Relaxed crystal structures

Sc2Rh3Sn (P-3m1), relaxed in r2SCAN+rVV10:
{"group": "P-3m1", "cell": {"a": 4.516, "c": 5.526}, "sites": [["Sc", "2d", "1/3", "2/3", 0.1761], ["Rh", "1a", 0, 0, 0], ["Rh", "2d", "1/3", "2/3", 0.681], ["Sn", "1b", 0, 0, 0.5]]}

ScPtSn (P-62c), relaxed in r2SCAN+rVV10:
{"group": "P-62c", "cell": {"a": 7.395, "c": 7.312}, "sites": [["Sc", "6h", 0.0186, 0.4045, 0.25], ["Pt", "2b", 0, 0, 0.25], ["Pt", "4f", "1/3", "2/3", 0.5375], ["Sn", "6g", 0.7262, 0, 0]]}

ScIr2Sn2 (Pmmn), relaxed in r2SCAN+rVV10:
{"group": "Pmmn", "origin": 2, "cell": {"a": 4.339, "b": 4.476, "c": 9.839}, "sites": [["Sc", "2a", 0.25, 0.25, 0.1757], ["Ir", "2b", 0.25, 0.75, 0.3348], ["Ir", "2b", 0.25, 0.75, 0.997], ["Sn", "2a", 0.25, 0.25, 0.4929], ["Sn", "2a", 0.25, 0.25, 0.8268]]}

ScNiSn (P-62m), relaxed in r2SCAN+rVV10:
{"group": "P-62m", "cell": {"a": 7.167, "c": 3.51}, "sites": [["Sc", "3f", 0.396, 0, 0], ["Ni", "1a", 0, 0, 0], ["Ni", "2d", "1/3", "2/3", 0.5], ["Sn", "3g", 0.7297, 0, 0.5]]}

ScAgSn (Ima2), relaxed in r2SCAN+rVV10:
{"group": "Ima2", "cell": {"a": 8.687, "b": 12.247, "c": 7.098}, "sites": [["Sc", "4b", 0.25, 0.0015, 0], ["Sc", "4b", 0.25, 0.2309, 0.3292], ["Sc", "4b", 0.25, 0.7065, 0.8573], ["Ag", "4a", 0, 0, 0.3201], ["Ag", "8c", 0.0262, 0.6214, 0.1882], ["Sn", "4b", 0.25, 0.0244, 0.5651], ["Sn", "8c", 0.0037, 0.6671, 0.5639]]}

ScZrNi2Sn2 (R3m), relaxed in r2SCAN+rVV10:
{"group": "R3m", "cell": {"a": 4.312, "c": 21.214}, "sites": [["Sc", "3a", 0, 0, 0], ["Zr", "3a", 0, 0, 0.4976], ["Ni", "3a", 0, 0, 0.125], ["Ni", "3a", 0, 0, 0.6222], ["Sn", "3a", 0, 0, 0.2492], ["Sn", "3a", 0, 0, 0.748]]}
